Relaxed structures from a DFT study of these cases:
- an O vacancy with added 2 H near the interface of amorphous Al2O3 on amorphous SiO2
- an O vacancy near the interface of amorphous Al2O3 on amorphous SiO2

They can include metastable forms and reference structures, such as a clean host or a free molecule. Learned potentials proposed many of the starting structures, and made any amorphous part.

A periodic cell (Al52H2O147Si35), relaxed in r2SCAN:
236
Lattice="11 0 0 0 11 0 0 0 24.3453" pbc="T T T"
Al 2.478 8.572 0.098
Al 5.419 0.951 0.191
Al 2.626 2.921 0.179
Si 7.219 7.391 0.227
O 3.031 6.188 0.317
O 4.291 8.623 0.302
O 1.169 1.97 0.415
Si 8.974 5.138 0.458
O 4.181 2.156 0.553
Al 6.064 4.906 0.71
O 2.585 10.281 0.734
Al 1.099 0.224 0.802
Al 10.639 2.83 0.871
O 8.207 8.381 1.13
O 9.521 1.594 1.175
O 7.728 4.351 1.2
Al 9.939 7.762 1.211
O 6.254 6.592 1.274
O 9.645 6.046 1.68
O 2 7.979 1.712
O 5.217 0.189 1.799
O 2.735 3.688 1.824
Al 4.238 9.706 1.834
Al 2.577 6.333 2.005
O 5.507 4.099 2.146
Al 4.266 2.924 2.228
O 0.05 3.617 2.417
Al 8.538 1.316 2.523
O 0.737 10.872 2.527
O 10.631 8.544 2.561
Al 7.457 9.166 2.631
O 5.732 8.678 2.652
O 7.561 10.879 2.765
Al 1.399 9.202 2.874
Al 10.403 5.166 3.042
Al 7.154 4.12 3.067
O 1.399 5.576 3.148
O 7.137 2.279 3.186
Al 1.633 3.68 3.241
Al 5.966 0.862 3.317
O 3.825 6.536 3.32
O 3.189 9.774 3.28
Al 5.571 7.031 3.441
O 4.471 1.984 3.703
O 8.838 4.352 3.714
Al 0.356 0.873 3.917
O 9.648 1.367 3.909
O 1.698 1.99 3.943
O 8.381 8.332 3.861
O 6.445 5.524 4.09
O 10.157 6.303 4.346
Al 10.241 8.04 4.266
O 2.872 4.026 4.508
O 1.014 8.598 4.51
Al 2.957 5.76 4.742
O 5.545 10.798 4.695
Al 3.897 10.182 4.831
Al 3.182 2.283 5.026
O 6.011 7.743 5.198
Al 9.38 2.369 5.329
Al 9.033 5.241 5.308
O 10.884 3.235 5.446
Al 7.811 8.257 5.532
O 0.219 10.92 5.455
O 3.001 0.488 5.683
O 3.577 8.697 5.753
O 7.938 10.041 5.925
O 4.27 5.782 5.951
Al 6.159 5.985 5.955
O 1.841 6.566 6.045
Al 1.875 8.322 5.969
O 8.344 3.633 6.062
O 8 6.505 6.136
O 9.774 8.428 6.051
Al 6.458 10.928 6.239
Al 9.643 10.369 6.363
Al 1.542 0.133 6.595
O 9.398 1.215 6.679
O 6.444 1.551 6.704
O 10.191 5.453 6.725
O 3.363 2.938 6.804
O 5.971 4.418 6.935
Al 4.867 8.098 6.915
Al 10.785 3.872 7.024
Al 7.056 3.067 7.1
O 5.672 9.69 7.157
Al 4.221 4.518 7.258
O 1.572 9.494 7.343
Al 9.49 6.865 7.547
Al 1.539 5.96 7.668
O 1.134 1.403 7.759
O 1.31 4.232 7.768
Al 2.245 2.797 8.227
O 9.948 10.431 8.151
Al 10.329 1.232 8.286
O 10.017 3.051 8.421
O 0.233 6.984 8.391
O 8.489 8.085 8.45
O 3.127 5.892 8.455
O 3.909 8.787 8.543
O 8.56 5.675 8.789
O 7.327 3.249 8.922
Al 5.525 9.639 8.924
O 4.247 3.791 9.025
Al 2.341 9.358 8.962
Al 7.225 6.952 9.129
Al 8.693 9.667 9.144
O 7.158 10.517 9.174
Al 8.888 4.05 9.324
O 4.877 0.187 9.63
Al 5.867 3.736 9.765
O 6.058 8.197 9.884
O 1.753 2.797 10.018
Al 3.919 5.445 9.967
O 2.25 10.826 9.96
Al 0.412 6.995 10.128
O 10.663 0.997 10.173
H 1.034 5.412 10.229
O 5.72 5.447 10.242
O 1.799 8.117 10.23
Al 6.508 0.681 10.394
Al 1.401 1.188 10.801
O 9.257 9.86 10.774
O 8.115 1.273 10.888
O 9.831 4.078 10.923
O 5.759 2.476 11.033
O 7.653 6.819 11.046
Al 3.884 10.812 11.035
H 3.158 3.362 11.058
Si 9.43 0.39 11.164
Al 0.691 3.864 11.178
O 3.929 6.818 11.152
O 10.216 7.354 11.232
Al 5.832 7.152 11.309
O 3.363 4.207 11.515
Si 2.818 7.947 11.56
O 3.543 9.309 11.828
O 5.671 10.952 11.863
O 2.955 1.018 11.983
O 7.521 3.965 12.047
Si 8.878 7.143 12.065
O 0.677 2.28 12.199
Si 9.055 4.305 12.404
Si 6.351 2.97 12.502
O 0.856 4.884 12.572
O 9.893 0.573 12.715
O 1.85 7.364 12.699
O 5.899 7.758 12.939
O 9.123 5.786 12.965
O 8.468 8.289 13.126
Si 3.664 4.073 13.211
Si 10.533 1.916 13.348
O 5.265 3.921 13.256
Si 5.977 0.269 13.423
O 6.754 1.717 13.432
O 9.567 3.2 13.432
Si 1.546 5.98 13.503
Si 3.12 1.144 13.619
O 3.011 2.749 13.858
O 3.039 5.375 13.89
Si 7.018 8.456 13.86
O 4.535 0.559 14.105
O 6.773 10.069 14.099
O 1.996 0.284 14.364
O 0.629 6.34 14.751
O 10.943 1.657 14.873
O 7.095 7.801 15.326
Si 0.976 0.634 15.585
Si 0.003 6.493 16.226
O 0.271 10.33 16.16
O 9.823 5.414 16.491
O 10.382 7.97 16.46
O 1.79 1.359 16.743
Si 6.913 7.863 16.925
O 1.203 6.261 17.265
O 5.45 7.272 17.27
Si 10.729 9.309 17.296
O 7.12 9.436 17.384
O 7.859 6.749 17.617
O 8.219 1.194 17.668
O 1.77 3.736 17.663
Si 8.887 5.527 17.826
O 3.253 8.293 17.938
O 8.236 4.026 18.027
Si 1.908 2.203 18.104
O 9.492 9.961 18.079
Si 8.02 10.597 18.144
Si 1.915 5.224 18.264
O 3.474 5.661 18.273
Si 4.269 7.085 18.325
O 0.774 8.966 18.459
Si 8.075 2.527 18.666
O 3.358 1.933 18.771
O 9.819 6.076 19.037
Si 2.265 8.959 19.025
O 0.802 1.706 19.196
O 6.597 2.291 19.312
O 2.704 10.47 19.282
O 7.366 10.769 19.623
O 1.169 5.209 19.708
Si 3.404 0.769 19.908
O 9.135 2.433 19.906
O 4.775 7.219 19.867
Si 6.417 0.951 20.234
O 4.905 0.428 20.259
Si 10.747 5.728 20.328
O 2.397 8.059 20.363
Si 0.875 1.411 20.814
O 9.787 4.704 21.122
Si 3.743 7.509 21.101
O 2.466 1.251 21.159
O 0.053 0.121 21.297
Si 9.659 3.131 21.293
O 0.115 6.821 21.42
O 0.175 2.632 21.597
O 6.743 1.303 21.74
O 3.493 6.213 22.01
O 4.396 8.69 21.982
O 10.079 8.975 22.18
O 8.665 2.798 22.513
Si 0.165 7.86 22.648
Si 10.254 10.516 22.594
O 8.81 0.197 22.818
Si 7.825 1.469 22.921
O 1.677 8.355 22.95
O 2.664 4.019 23.234
Si 5.152 9.115 23.319
Si 3.582 5.332 23.371
O 6.546 8.29 23.442
O 5.26 10.683 23.402
O 5.128 4.911 23.643
O 8.144 6.223 23.887
O 0.056 10.55 23.979
O 10.655 7.338 24.082
O 6.981 1.65 24.278
O 10.103 4.184 24.254

A periodic cell (Al52H2O147Si35, charge +1, net moment 1 μB), relaxed in r2SCAN:
236
Lattice="11 0 0 0 11 0 0 0 24.3453" pbc="T T T"
Al 2.378 8.39 0.039
Al 5.367 0.993 0.124
Al 2.503 2.893 0.148
O 2.871 6.327 0.202
Si 7.128 7.407 0.253
O 1.046 1.941 0.381
Si 8.909 5.146 0.425
O 4.182 8.698 0.35
O 4.079 2.144 0.514
Al 6.005 4.801 0.587
O 2.361 10.279 0.607
Al 0.858 0.205 0.764
Al 10.524 2.803 0.86
O 9.458 1.525 1.204
O 7.66 4.345 1.162
O 6.068 6.532 1.183
Al 9.859 7.752 1.219
O 8.096 8.294 1.257
Al 3.83 10.012 1.597
O 5.149 0.179 1.736
O 9.565 6.029 1.661
O 1.855 7.975 1.694
O 2.64 3.684 1.784
Al 2.388 6.299 1.933
O 5.443 4.09 2.084
Al 4.179 2.928 2.183
O 10.928 3.548 2.416
O 0.613 10.851 2.52
Al 8.517 1.257 2.587
O 10.513 8.515 2.602
Al 7.429 9.08 2.841
O 7.505 10.825 2.8
Al 5.444 6.767 2.912
Al 1.254 9.178 2.86
Al 7.138 4.099 3.008
Al 10.327 5.143 3.016
O 1.223 5.529 3.01
O 5.823 8.448 2.98
O 7.092 2.26 3.12
Al 1.525 3.664 3.214
O 3.7 6.426 3.176
O 3.072 9.856 3.177
Al 5.936 0.842 3.263
O 4.414 1.964 3.64
O 8.762 4.378 3.723
Al 0.321 0.844 3.942
O 1.649 1.976 3.925
O 6.356 5.601 3.942
O 9.609 1.351 3.993
O 8.402 8.399 4.122
Al 10.198 7.998 4.343
O 10.176 6.269 4.351
O 2.781 4.039 4.459
O 0.971 8.568 4.512
Al 3.022 5.74 4.74
Al 3.865 10.273 4.68
O 5.55 10.813 4.69
Al 3.16 2.306 4.993
Al 9.423 2.383 5.418
O 10.886 3.337 5.434
Al 9.135 5.207 5.37
O 0.24 10.88 5.494
O 2.991 0.508 5.627
O 3.56 8.805 5.639
O 4.373 5.712 5.841
Al 6.207 5.947 5.76
Al 7.889 8.208 5.827
O 7.987 6.385 6.02
Al 1.872 8.343 5.953
O 8.415 3.662 6.113
O 1.968 6.599 6.087
Al 6.499 0.022 6.229
O 6.096 7.731 6.195
O 9.85 8.334 6.241
O 7.973 10.031 6.151
Al 9.689 10.419 6.483
Al 1.593 0.116 6.617
O 6.556 1.67 6.577
O 3.533 2.935 6.716
O 9.497 1.244 6.761
O 10.319 5.515 6.769
Al 4.727 8.54 6.922
Al 10.967 3.942 7.045
O 6.094 4.587 7.015
Al 7.11 3.161 7.136
Al 4.336 4.532 7.254
O 5.599 10.009 7.299
O 1.656 9.462 7.384
O 1.257 1.44 7.715
O 1.552 4.239 7.701
Al 1.819 5.967 7.746
Al 9.834 6.923 7.697
Al 2.486 2.771 8.211
O 10.103 10.499 8.24
Al 10.49 1.324 8.341
O 10.149 3.129 8.416
O 3.492 5.883 8.359
O 0.494 6.843 8.623
O 8.775 8.135 8.594
O 3.974 8.753 8.553
O 8.691 5.708 8.774
O 7.377 3.258 8.94
O 4.311 3.669 9.005
Al 5.684 9.643 9.042
Al 2.383 9.3 9.065
Al 8.96 4.055 9.343
Al 8.934 9.729 9.309
Al 7.713 7.012 9.433
O 7.306 10.392 9.414
O 6.185 7.931 9.647
O 5.049 0.221 9.698
Al 5.901 3.64 9.839
O 1.966 2.696 9.923
H 0.628 4.838 9.872
H 1.983 5.254 9.935
O 2.364 10.817 9.964
Al 3.897 5.277 10.076
O 10.813 1.11 10.21
O 5.715 5.298 10.384
O 1.893 8.054 10.394
Al 0.597 6.757 10.466
Al 6.656 0.688 10.552
Al 1.545 1.222 10.805
O 9.513 9.971 10.914
O 8.258 1.312 10.976
O 9.571 4.15 10.96
Al 4 10.887 11.058
O 5.918 2.483 11.174
Al 1.512 3.947 11.193
O 3.996 6.75 11.18
O 7.735 6.776 11.177
O 10.204 7.438 11.152
Si 9.625 0.519 11.251
Al 5.862 6.997 11.261
O 3.263 4.14 11.645
Si 3.021 7.973 11.633
O 3.87 9.277 11.615
O 5.753 0.003 11.962
O 1.057 5.612 11.996
O 2.956 0.917 12.074
O 0.91 2.573 12.217
Si 8.998 7.178 12.163
O 7.486 4.087 12.508
Si 9.059 4.372 12.472
O 10.194 0.776 12.743
Si 6.343 3.014 12.704
O 5.962 7.785 12.828
O 9.291 5.854 13.036
O 2.239 7.652 13.005
O 8.518 8.34 13.16
Si 3.58 3.99 13.264
Si 10.779 2.151 13.369
O 5.174 3.91 13.378
Si 6.008 0.272 13.539
O 9.774 3.376 13.495
Si 1.623 6.217 13.455
O 6.737 1.733 13.61
Si 3.135 1.053 13.717
Si 7.028 8.451 13.835
O 3.023 2.645 13.982
O 2.809 5.227 13.962
O 4.542 0.451 14.192
O 6.815 10.049 14.155
O 2.008 0.175 14.44
O 0.511 6.407 14.574
O 0.174 1.851 14.892
O 7.029 7.735 15.273
Si 0.992 0.658 15.619
Si 10.935 6.52 16.093
O 0.104 10.446 16.148
O 9.747 5.454 16.37
O 10.357 8.008 16.363
O 1.838 1.271 16.822
Si 6.845 7.842 16.871
O 1.159 6.224 17.089
O 5.379 7.275 17.232
Si 10.65 9.337 17.242
O 7.048 9.419 17.318
O 8.172 1.161 17.607
O 1.678 3.716 17.635
O 7.782 6.725 17.566
Si 8.834 5.517 17.725
O 8.216 4.001 17.934
O 3.187 8.308 17.908
Si 1.861 2.203 18.128
O 9.404 9.899 18.077
Si 7.947 10.57 18.094
Si 1.846 5.233 18.156
O 3.404 5.668 18.19
Si 4.194 7.09 18.277
O 0.72 8.988 18.383
Si 8.021 2.508 18.58
O 3.294 2.008 18.856
O 9.77 6.075 18.931
Si 2.199 8.996 18.977
O 0.739 1.698 19.206
O 6.529 2.283 19.209
O 2.631 10.509 19.232
O 1.125 5.296 19.614
O 7.28 10.765 19.569
O 9.058 2.413 19.846
O 4.679 7.219 19.834
Si 3.329 0.78 19.918
O 4.832 0.406 20.227
Si 6.333 0.96 20.151
Si 10.684 5.752 20.231
O 2.32 8.125 20.34
Si 0.796 1.377 20.816
O 9.755 4.696 21.017
Si 3.64 7.507 21.055
O 2.382 1.204 21.188
Si 9.591 3.132 21.213
O 10.973 0.085 21.301
O 10.991 6.837 21.357
O 0.079 2.597 21.589
O 6.626 1.365 21.658
O 3.344 6.186 21.925
O 4.305 8.609 22.038
O 9.898 8.959 22.14
O 8.569 2.857 22.433
Si 10.095 10.499 22.55
Si 0.004 7.857 22.598
O 8.675 0.241 22.729
Si 7.719 1.533 22.817
O 1.513 8.351 22.916
O 2.489 4.052 23.257
Si 3.424 5.351 23.303
Si 5.05 9.137 23.338
O 5.126 10.71 23.366
O 6.466 8.356 23.515
O 4.957 4.904 23.608
O 8.005 6.218 23.892
O 10.493 7.328 24.044
O 10.812 10.492 23.983
O 6.886 1.746 24.185
O 10.015 4.164 24.232

A periodic cell (Al52H2O147Si35, charge +2), relaxed in r2SCAN:
236
Lattice="11 0 0 0 11 0 0 0 24.3453" pbc="T T T"
Al 5.325 0.976 0.101
Al 2.386 8.284 0.068
Al 2.462 2.881 0.21
O 2.888 6.27 0.266
Si 7.116 7.386 0.259
O 1.036 1.886 0.387
Si 8.89 5.111 0.445
O 4.188 8.631 0.351
O 4.054 2.143 0.537
Al 5.975 4.789 0.575
O 2.358 10.197 0.607
Al 0.877 0.141 0.731
Al 10.513 2.759 0.824
O 9.428 1.489 1.142
O 7.622 4.317 1.181
O 6.033 6.517 1.184
Al 9.857 7.691 1.275
O 8.089 8.238 1.294
Al 3.829 9.952 1.575
O 5.109 0.152 1.721
O 9.536 5.958 1.715
O 1.875 7.901 1.741
O 2.571 3.613 1.898
Al 2.392 6.227 2.004
O 5.388 4.085 2.086
Al 4.138 2.902 2.201
O 10.9 3.487 2.395
Al 8.439 1.186 2.466
O 0.656 10.809 2.506
O 10.535 8.506 2.629
Al 7.41 9.027 2.849
O 7.454 10.772 2.777
Al 5.406 6.755 2.902
Al 1.285 9.12 2.884
Al 7.051 4.057 2.972
Al 10.366 5.081 3.05
O 5.789 8.431 3.006
O 7.041 2.208 3.073
O 1.207 5.485 3.07
Al 5.893 0.787 3.228
O 3.088 9.791 3.172
O 3.686 6.369 3.296
Al 1.434 3.657 3.386
O 4.374 1.916 3.648
O 8.679 4.185 3.781
Al 0.282 0.773 3.894
O 9.558 1.308 3.902
O 6.346 5.603 3.917
O 1.543 1.962 4.079
O 8.407 8.412 4.135
O 10.088 6.31 4.254
Al 10.214 8.028 4.375
O 2.816 3.984 4.589
O 1.025 8.493 4.561
Al 3.855 10.175 4.681
O 5.521 10.812 4.703
Al 9.422 2.823 4.799
Al 3.048 5.692 4.893
Al 3.134 2.188 4.984
O 10.871 3.874 4.959
Al 9.287 5.349 5.436
O 0.147 10.796 5.42
O 2.933 0.399 5.601
Al 6.271 5.945 5.707
O 3.568 8.723 5.675
Al 8.005 8.229 5.858
O 8.005 6.358 6.047
Al 1.875 8.241 6.045
O 8.099 10.116 6.047
O 4.388 5.732 6.074
O 8.75 3.799 6.238
O 6.164 7.748 6.186
O 9.853 8.093 6.229
Al 6.565 10.986 6.154
Al 9.559 0.116 6.256
O 1.986 6.503 6.276
O 10.085 1.842 6.387
O 7.105 1.562 6.472
O 6.2 4.279 6.527
Al 1.505 0.002 6.561
O 3.622 2.733 6.765
Al 10.658 3.65 6.807
O 10.472 5.501 6.901
Al 4.793 8.552 6.915
Al 4.545 4.234 7.048
Al 7.364 3.122 7.056
O 5.654 10.046 7.277
O 1.626 9.423 7.417
O 1.356 3.973 7.467
O 1.287 1.295 7.723
Al 1.194 5.715 7.703
Al 9.77 6.995 7.709
O 9.817 10.936 8.02
Al 2.373 2.67 8.073
Al 10.606 1.472 8.425
O 10.037 3.167 8.493
O 8.737 8.295 8.52
O 4.018 8.751 8.527
O 8.599 5.848 8.73
O 0.318 6.931 8.683
O 7.317 3.404 8.839
O 4.478 4.234 8.849
Al 5.706 9.732 9.04
Al 2.441 9.352 9.067
Al 8.909 9.915 9.147
Al 8.861 4.199 9.313
O 7.297 10.515 9.376
Al 7.753 7.207 9.477
O 5.069 0.301 9.704
O 2.176 5.517 9.656
O 6.199 8.051 9.701
O 2.214 2.697 9.824
H 0.397 4.079 9.845
Al 5.953 3.855 9.86
O 2.461 10.855 9.983
O 10.96 1.175 10.175
Al 3.905 5.401 10.298
Al 0.791 6.826 10.429
O 1.976 8.203 10.415
Al 6.709 0.798 10.545
H 10.93 4.181 10.45
O 5.772 5.428 10.581
O 9.627 10.052 10.71
Al 1.691 1.294 10.807
O 8.36 1.378 10.879
Al 1.708 4.046 11.024
O 9.313 4.316 10.953
O 6.032 2.634 11.15
Al 4.077 10.939 11.103
Si 9.722 0.575 11.166
O 7.845 6.968 11.195
O 10.386 7.485 11.211
O 4.066 6.919 11.254
Al 5.948 7.131 11.353
O 3.393 4.189 11.644
Si 3.035 8.101 11.712
O 3.883 9.4 11.815
O 1.106 5.58 11.937
O 5.842 0.084 11.954
O 3.062 1.014 12.081
O 1.029 2.646 12.084
Si 9.138 7.305 12.182
Si 9.047 4.496 12.533
O 10.297 0.838 12.647
Si 6.394 3.091 12.749
O 7.494 4.218 12.749
O 6.07 7.893 12.902
O 2.177 7.671 12.998
O 9.334 5.968 13.069
O 8.643 8.466 13.185
Si 10.902 2.221 13.26
Si 3.598 4.008 13.302
O 9.914 3.46 13.379
O 5.177 3.879 13.45
Si 1.602 6.206 13.419
Si 6.098 0.337 13.544
O 6.85 1.783 13.573
Si 3.2 1.095 13.737
O 2.833 5.269 13.931
Si 7.16 8.541 13.894
O 2.996 2.681 14.001
O 4.636 0.554 14.193
O 6.91 10.138 14.187
O 2.095 0.173 14.432
O 0.511 6.348 14.56
O 0.269 1.875 14.779
O 7.145 7.803 15.318
Si 1.021 0.665 15.565
Si 10.936 6.505 16.081
O 0.107 10.456 16.063
O 10.385 8.009 16.315
O 9.733 5.46 16.377
O 1.815 1.268 16.805
Si 6.87 7.853 16.911
O 1.152 6.201 17.084
O 5.4 7.256 17.224
Si 10.667 9.352 17.179
O 7.028 9.425 17.378
O 8.155 1.17 17.606
O 7.801 6.737 17.616
O 1.633 3.689 17.651
Si 8.84 5.514 17.748
O 3.185 8.25 17.894
O 8.214 4.001 17.951
O 9.418 9.918 18.01
Si 1.836 2.174 18.13
Si 1.846 5.208 18.146
O 3.415 5.616 18.137
Si 7.958 10.581 18.104
Si 4.2 7.039 18.256
O 0.735 9.007 18.325
Si 8.015 2.507 18.592
O 3.273 1.988 18.854
Si 2.203 8.969 18.947
O 9.79 6.039 18.956
O 0.723 1.637 19.205
O 6.53 2.286 19.238
O 2.665 10.474 19.188
O 1.16 5.3 19.622
O 7.327 10.78 19.597
O 4.646 7.146 19.829
Si 3.334 0.745 19.897
O 9.059 2.386 19.85
O 4.843 0.386 20.207
Si 6.34 0.952 20.162
Si 10.71 5.71 20.248
O 2.304 8.117 20.332
Si 0.787 1.295 20.81
O 9.804 4.635 21.036
Si 3.612 7.467 21.044
O 2.376 1.126 21.175
Si 9.602 3.076 21.223
O 10.96 10.997 21.288
O 10.995 6.78 21.397
O 0.072 2.501 21.61
O 6.596 1.337 21.687
O 3.295 6.168 21.955
O 4.311 8.552 22.029
O 9.873 8.886 22.186
O 8.571 2.806 22.445
Si 10.077 10.439 22.544
Si 10.987 7.791 22.641
O 8.658 0.187 22.723
Si 7.713 1.486 22.825
O 1.497 8.277 22.964
O 2.443 4.035 23.319
Si 3.398 5.319 23.319
Si 5.035 9.1 23.328
O 5.061 10.676 23.374
O 6.474 8.36 23.534
O 4.936 4.864 23.596
O 7.979 6.179 23.917
O 10.796 10.454 23.979
O 10.475 7.26 24.096
O 6.877 1.682 24.207
O 9.987 4.135 24.233

A periodic cell (Al52H2O147Si35, charge +2), relaxed in r2SCAN:
236
Lattice="11 0 0 0 11 0 0 0 24.3453" pbc="T T T"
Al 2.405 8.297 0.049
Al 5.383 0.985 0.121
Al 2.522 2.892 0.162
O 2.907 6.292 0.234
Si 7.124 7.385 0.258
O 1.078 1.927 0.399
Si 8.93 5.129 0.436
O 4.203 8.655 0.353
O 4.095 2.139 0.533
Al 6.039 4.788 0.595
O 2.368 10.223 0.58
Al 0.888 0.175 0.713
Al 10.547 2.789 0.849
O 9.467 1.52 1.179
O 7.69 4.323 1.193
O 6.076 6.515 1.214
Al 9.855 7.736 1.215
O 8.09 8.273 1.266
Al 3.838 9.996 1.552
O 5.159 0.156 1.734
O 9.581 6.013 1.68
O 1.863 7.901 1.709
O 2.662 3.702 1.811
Al 2.421 6.234 1.976
O 5.47 4.086 2.104
Al 4.202 2.927 2.184
O 10.947 3.543 2.409
Al 8.515 1.235 2.544
O 0.627 10.804 2.467
O 10.512 8.499 2.597
Al 1.268 9.137 2.831
Al 7.427 9.055 2.838
O 7.511 10.801 2.8
Al 5.453 6.741 2.939
Al 7.159 4.072 3.015
Al 10.352 5.128 3.028
O 5.825 8.422 3.031
O 7.106 2.235 3.134
O 1.252 5.497 3.092
O 3.081 9.814 3.131
Al 1.531 3.641 3.247
Al 5.948 0.812 3.252
O 3.719 6.374 3.257
O 4.429 1.936 3.629
O 8.781 4.346 3.765
Al 0.325 0.793 3.869
O 9.632 1.341 3.934
O 1.654 1.928 3.881
O 6.363 5.576 3.99
O 8.398 8.377 4.125
Al 10.202 8.001 4.331
O 10.181 6.269 4.36
O 2.81 3.974 4.52
O 0.978 8.553 4.502
Al 3.875 10.205 4.626
O 5.543 10.802 4.699
Al 3.022 5.685 4.817
Al 3.149 2.196 4.937
Al 9.499 2.403 5.322
O 10.966 3.361 5.356
Al 9.174 5.218 5.383
O 0.201 10.863 5.438
O 2.962 0.422 5.559
O 3.572 8.746 5.586
Al 6.244 5.9 5.784
Al 7.895 8.201 5.827
Al 1.88 8.327 5.939
O 4.349 5.632 6.015
O 8.032 6.374 6.092
O 1.986 6.595 6.139
O 8.571 3.659 6.159
O 6.099 7.677 6.199
O 9.834 8.345 6.225
O 7.939 10.018 6.163
Al 6.461 10.992 6.244
Al 9.664 10.433 6.437
Al 1.558 0.085 6.552
O 9.495 1.273 6.704
O 6.568 1.62 6.673
O 3.545 2.72 6.714
O 10.408 5.533 6.808
O 6.199 4.413 6.859
Al 4.711 8.486 6.878
Al 10.991 3.913 6.987
Al 7.288 3.067 7.141
Al 4.481 4.187 7.073
O 1.64 9.471 7.342
O 5.528 9.962 7.305
O 1.215 1.421 7.638
O 1.614 4.234 7.605
Al 9.777 6.961 7.671
Al 1.588 5.974 7.761
Al 2.396 2.722 8.143
O 10.102 10.509 8.188
Al 10.479 1.319 8.305
O 10.212 3.138 8.398
O 8.687 8.168 8.547
O 3.83 8.5 8.452
O 0.387 7.003 8.607
H 3.466 7.088 8.746
O 8.704 5.744 8.811
O 3.088 6.131 8.809
O 7.483 3.312 8.93
O 4.384 3.886 8.884
Al 2.313 9.279 9.039
Al 5.79 9.678 9.026
Al 9.069 4.099 9.347
Al 8.947 9.746 9.268
O 7.35 10.486 9.335
Al 7.7 7.04 9.463
O 5.049 0.186 9.646
Al 5.987 3.759 9.744
O 6.163 8.001 9.661
H 1.03 5.105 9.849
O 1.955 2.714 9.858
O 2.367 10.817 9.905
O 10.816 1.109 10.172
Al 3.952 5.299 10.189
O 5.76 5.392 10.358
Al 0.572 6.754 10.448
O 1.88 8.066 10.421
Al 6.66 0.753 10.497
Al 1.555 1.244 10.77
O 9.817 4.205 10.932
O 9.493 9.984 10.88
O 8.27 1.348 10.953
O 5.894 2.523 11.015
Al 4.006 10.891 11.017
Al 1.329 4.009 11.106
O 10.184 7.455 11.143
Si 9.626 0.53 11.225
O 7.716 6.864 11.205
O 4.027 6.789 11.272
Al 5.868 7.113 11.323
O 3.165 4.24 11.501
O 3.87 9.298 11.599
Si 3 8.008 11.669
O 5.769 0.058 11.906
O 2.966 0.941 12.009
O 1.033 5.662 12.016
O 0.904 2.591 12.174
O 7.558 4.07 12.209
Si 9.004 7.219 12.186
Si 9.123 4.387 12.403
Si 6.354 3.084 12.535
O 10.212 0.773 12.711
O 5.99 7.922 12.86
O 9.261 5.856 13.017
O 2.215 7.708 13.037
Si 3.581 4.069 13.126
O 5.191 4.054 13.117
O 8.564 8.376 13.201
Si 10.783 2.152 13.342
O 9.742 3.357 13.447
Si 6.033 0.352 13.483
O 6.705 1.849 13.505
Si 1.612 6.256 13.463
Si 3.162 1.103 13.654
O 3.103 2.708 13.852
O 2.843 5.277 13.888
Si 7.074 8.559 13.868
O 4.564 0.492 14.134
O 6.897 10.177 14.114
O 2.031 0.249 14.388
O 0.512 6.397 14.593
O 0.184 1.875 14.864
O 7.04 7.852 15.301
Si 1.018 0.687 15.594
Si 10.931 6.539 16.113
O 0.15 10.457 16.113
O 9.734 5.481 16.38
O 10.367 8.036 16.356
O 1.866 1.3 16.791
Si 6.842 7.896 16.904
O 1.155 6.238 17.105
O 5.381 7.298 17.232
Si 10.665 9.371 17.225
O 7.029 9.465 17.371
O 8.146 1.207 17.608
O 1.689 3.725 17.619
O 7.79 6.773 17.574
Si 8.822 5.548 17.738
O 8.191 4.04 17.945
O 3.175 8.302 17.906
O 9.413 9.961 18.031
Si 1.877 2.214 18.114
Si 7.952 10.62 18.11
Si 1.851 5.236 18.157
O 3.41 5.669 18.181
Si 4.193 7.093 18.274
O 0.716 9.017 18.381
Si 8.003 2.546 18.592
O 3.304 2.01 18.848
O 9.768 6.086 18.943
Si 2.196 8.999 18.977
O 0.745 1.703 19.179
O 6.519 2.318 19.238
O 2.647 10.508 19.224
O 1.127 5.284 19.614
O 7.318 10.816 19.601
O 9.054 2.434 19.844
O 4.675 7.216 19.832
Si 3.338 0.781 19.91
O 4.842 0.412 20.23
Si 6.335 0.989 20.172
Si 10.689 5.745 20.233
O 2.316 8.126 20.343
Si 0.794 1.373 20.787
O 9.761 4.697 21.032
Si 3.639 7.505 21.052
O 10.957 0.08 21.247
O 2.378 1.199 21.173
Si 9.597 3.132 21.216
O 0.007 6.825 21.358
O 0.084 2.586 21.579
O 6.602 1.391 21.689
O 3.365 6.189 21.946
O 4.305 8.61 22.033
O 9.91 8.948 22.123
O 8.586 2.848 22.448
Si 10.093 10.496 22.504
Si 0.003 7.842 22.597
O 8.665 0.225 22.699
Si 7.728 1.527 22.822
O 1.514 8.301 22.944
O 2.513 4.041 23.266
Si 3.454 5.335 23.309
Si 5.057 9.116 23.333
O 5.127 10.689 23.389
O 6.471 8.328 23.512
O 4.986 4.885 23.622
O 7.99 6.179 23.914
O 10.822 10.513 23.931
O 10.457 7.311 24.035
O 6.911 1.726 24.21
O 10.04 4.159 24.236
